Relaxed structures: I-42d AgGaS2(110) on Fd-3m Si(110)

2 cells of AgGaS2(110) on 4 of Si(110), with [1-1-1] along [1-1-2]; the film is strained by +3.9% and −4.0% in the plane and +0.5% along its normal. The learned potential PET-MAD placed the film on the substrate, for up to three pairs of terminations. DFT then relaxed up to 6 Å on each side of the interface, with the rest of the substrate held and the rest of the film rigid, and the same atoms of each slab alone.

The interface (22 Ag, 22 Ga, 8 H, 44 S and 96 Si atoms), relaxed in r2SCAN+rVV10:
192
Lattice="3.8403 5.431 0 -11.5209 5.431 0 0 0 60.48" pbc="T T F"
H -3.832 2.223 7.644
H 0.008 2.223 7.644
H -9.589 4.58 7.644
H -5.749 4.58 7.644
H -1.909 4.58 7.644
H 1.932 4.58 7.644
H -7.673 7.654 7.644
H -3.832 7.654 7.644
Si 0.008 1.355 8.86
Si -9.593 5.451 8.859
Si -5.753 5.451 8.859
Si -1.913 5.451 8.859
Si 1.927 5.451 8.859
Si -7.672 6.786 8.86
Si -3.832 6.786 8.86
Si 0.008 6.786 8.86
Si -3.834 2.723 10.76
Si 0.006 2.723 10.76
Si -5.754 4.077 10.758
Si -1.913 4.077 10.758
Si 1.927 4.077 10.758
Si -7.675 8.154 10.76
Si -3.834 8.154 10.76
Si -5.754 9.508 10.758
Si 0.004 1.359 12.672
Si -9.598 5.435 12.674
Si -5.758 5.435 12.674
Si -1.918 5.435 12.674
Si 1.922 5.435 12.674
Si -7.677 6.79 12.672
Si -3.836 6.79 12.672
Si 0.004 6.79 12.672
Si -3.84 2.715 14.587
Si 0 2.716 14.587
Si -5.76 4.073 14.587
Si -1.92 4.073 14.587
Si 1.92 4.073 14.587
Si -7.681 8.146 14.587
Si -3.84 8.146 14.587
Si -5.76 9.504 14.587
Si 0 1.358 16.507
Si -9.601 5.431 16.507
Si -5.76 5.431 16.507
Si -1.92 5.431 16.507
Si 1.92 5.431 16.507
Si -7.681 6.789 16.507
Si -3.84 6.789 16.507
Si 0 6.789 16.507
Si -3.84 2.715 18.427
Si 0 2.716 18.427
Si -5.76 4.073 18.427
Si -1.92 4.073 18.427
Si 1.92 4.073 18.427
Si -7.681 8.146 18.427
Si -3.84 8.146 18.427
Si -5.76 9.504 18.427
Si 0 1.358 20.347
Si -9.601 5.431 20.347
Si -5.76 5.431 20.347
Si -1.92 5.431 20.347
Si 1.92 5.431 20.347
Si -7.681 6.789 20.347
Si -3.84 6.789 20.347
Si 0 6.789 20.347
Si -3.84 2.715 22.267
Si 0 2.716 22.267
Si -5.76 4.073 22.267
Si -1.92 4.073 22.267
Si 1.92 4.073 22.267
Si -7.681 8.146 22.267
Si -3.84 8.146 22.267
Si -5.76 9.504 22.267
Si 0 1.358 24.188
Si -9.601 5.431 24.188
Si -5.76 5.431 24.188
Si -1.92 5.431 24.188
Si 1.92 5.431 24.188
Si -7.681 6.789 24.188
Si -3.84 6.789 24.188
Si 0 6.789 24.188
Si 0.003 2.692 26.131
Si -3.845 2.756 26.087
Si 1.926 4.039 26.079
Si -5.79 4.073 26.135
Si -1.9 4.065 26.089
Si -7.649 8.143 26.134
Si -3.861 8.141 26.086
Si -5.75 9.531 26.113
Si -1.906 5.515 27.928
Si 1.882 5.396 27.966
Si -9.558 5.477 28.029
Si -3.883 6.751 27.963
Si 0.029 6.798 27.963
Si -0.022 1.291 28.05
Si -5.771 5.376 28.117
Si -7.631 6.832 28.11
Si -1.886 4.124 29.769
Si -3.737 2.689 29.887
Si 0.029 2.752 29.885
Si -5.792 3.823 29.949
Si 1.875 4.177 29.932
Si -3.882 7.963 29.92
Si -7.672 8.367 29.935
Si -5.604 9.54 29.908
S -2.158 4.901 31.798
Ga -8.512 5.333 31.775
S -0.503 1.676 31.895
Ag -4.147 6.748 31.934
S -8.012 7.548 31.917
Ga -2.716 2.61 32.047
S -6.153 4.721 31.957
Ag 1.852 4.868 32.219
Ag -6.296 8.118 33.647
Ag -0.621 5.41 33.693
Ga 0.668 1.511 33.948
S -9.444 5.165 33.884
Ga -5.233 4.083 34.039
S -3.699 2.412 34.069
S 1.227 3.708 34.301
S -4.6 6.281 34.337
S -0.666 1.009 35.774
S -6.555 3.672 35.843
Ga 2.51 4.263 36.088
Ag -8.205 5.739 36.064
Ga -3.301 6.914 36.073
Ag -2.31 2.969 36.16
S -1.628 5.382 36.166
S -7.373 8.122 36.152
S 1.216 3.996 37.949
S -4.545 6.712 37.949
Ag 0.522 1.54 38.04
Ag -5.239 4.255 38.04
Ga -0.447 5.548 38.102
Ga -6.208 8.264 38.102
S -3.57 2.294 38.252
S -9.331 5.009 38.252
S -1.653 5.01 39.962
S -7.413 7.726 39.962
Ga -2.366 2.832 40.112
Ga -8.127 5.548 40.112
Ag 2.44 4.26 40.171
Ag -3.32 6.975 40.171
S -0.703 1.281 40.264
S -6.464 3.996 40.264
S -3.585 2.638 42.025
S -9.345 5.354 42.025
Ag -0.438 5.613 42.116
Ag -6.199 8.329 42.116
Ga 0.513 1.475 42.178
Ga -5.248 4.19 42.178
S 1.23 3.651 42.327
S -4.53 6.367 42.327
S -0.693 0.937 44.038
S -6.453 3.653 44.038
Ag -2.36 2.902 44.247
Ga 2.434 4.19 44.188
Ag -8.121 5.617 44.247
Ga -3.326 6.905 44.188
S -1.663 5.354 44.339
S -7.424 8.07 44.339
S 1.216 3.996 46.101
S -4.545 6.712 46.101
Ag 0.522 1.54 46.192
Ag -5.239 4.255 46.192
Ga -0.447 5.548 46.253
Ga -6.208 8.264 46.253
S -3.57 2.294 46.403
S -9.331 5.009 46.403
S -1.645 5.013 48.136
S -7.405 7.728 48.136
Ga -2.366 2.829 48.256
Ag 2.458 4.298 48.309
Ga -8.127 5.544 48.256
Ag -3.303 7.013 48.309
S -0.68 1.309 48.411
S -6.441 4.024 48.411
S -3.623 2.595 50.135
S -9.384 5.31 50.135
Ga 0.543 1.511 50.343
Ga -5.217 4.226 50.343
S 1.2 3.721 50.464
Ag -0.689 5.592 50.473
S -4.561 6.436 50.464
Ag -6.449 8.308 50.473
Ag -2.008 3.253 51.929
Ga 2.9 4.206 51.862
Ag -7.769 5.968 51.929
Ga -2.861 6.922 51.862
S -0.641 0.978 52.189
S -6.401 3.694 52.189
S -1.599 5.48 52.859
S -7.359 8.196 52.859

The strained slab of I-42d AgGaS2(110) alone (22 Ag, 22 Ga and 44 S atoms), relaxed in r2SCAN+rVV10:
88
Lattice="3.8403 5.431 0 -11.5209 5.431 0 0 0 34.56" pbc="T T F"
S -1.614 5.013 6.582
S -7.373 7.729 6.582
S -0.622 1.344 7.2
S -6.383 4.059 7.2
Ag 2.861 4.224 7.529
Ag -2.9 6.939 7.529
Ga -1.97 3.122 7.562
Ga -7.73 5.838 7.562
Ag -0.599 5.508 8.832
Ag -6.36 8.223 8.833
S -3.58 2.568 9.026
S -9.341 5.284 9.026
Ga 0.547 1.452 9.14
Ga -5.213 4.168 9.141
S 1.19 3.653 9.349
S -4.57 6.369 9.349
S -0.686 0.939 11.003
S -6.447 3.654 11.003
Ga 2.446 4.199 11.173
Ga -3.314 6.914 11.173
Ag -2.337 2.95 11.261
S -1.615 5.391 11.265
Ag -8.098 5.665 11.261
S -7.375 8.106 11.266
S 1.222 3.986 13.072
S -4.538 6.701 13.072
Ag 0.529 1.529 13.163
Ag -5.232 4.245 13.163
Ga -0.441 5.537 13.225
Ga -6.201 8.253 13.225
S -3.563 2.283 13.375
S -9.324 4.998 13.375
S -1.646 5 15.085
S -7.406 7.715 15.085
Ga -2.359 2.822 15.235
Ga -8.12 5.537 15.235
Ag 2.447 4.249 15.294
Ag -3.314 6.964 15.294
S -0.696 1.27 15.387
S -6.457 3.986 15.387
S -3.578 2.628 17.148
S -9.338 5.343 17.148
Ag -0.431 5.603 17.239
Ag -6.192 8.318 17.239
Ga 0.52 1.464 17.301
Ga -5.241 4.18 17.301
S 1.237 3.641 17.451
S -4.523 6.356 17.451
S -0.686 0.927 19.161
S -6.446 3.642 19.161
Ga 2.441 4.179 19.311
Ga -3.319 6.895 19.311
Ag -2.353 2.891 19.37
Ag -8.114 5.607 19.37
S -1.656 5.343 19.462
S -7.417 8.059 19.462
S 1.222 3.986 21.224
S -4.538 6.701 21.224
Ag 0.529 1.529 21.315
Ag -5.232 4.245 21.315
Ga -0.441 5.537 21.377
Ga -6.201 8.253 21.377
S -3.563 2.283 21.526
S -9.324 4.998 21.526
S -1.638 5.002 23.259
S -7.399 7.718 23.259
Ga -2.36 2.818 23.379
Ag 2.465 4.287 23.432
Ga -8.12 5.534 23.379
Ag -3.296 7.003 23.432
S -0.673 1.298 23.534
S -6.434 4.014 23.534
S -3.617 2.584 25.258
S -9.377 5.299 25.258
Ga 0.55 1.5 25.466
Ga -5.211 4.216 25.466
S 1.206 3.71 25.587
Ag -0.682 5.582 25.597
S -4.554 6.426 25.587
Ag -6.442 8.297 25.597
Ga 2.907 4.196 26.985
Ga -2.854 6.911 26.985
Ag -2.002 3.242 27.052
Ag -7.762 5.957 27.052
S -0.634 0.968 27.312
S -6.394 3.683 27.312
S -1.592 5.47 27.982
S -7.352 8.185 27.982
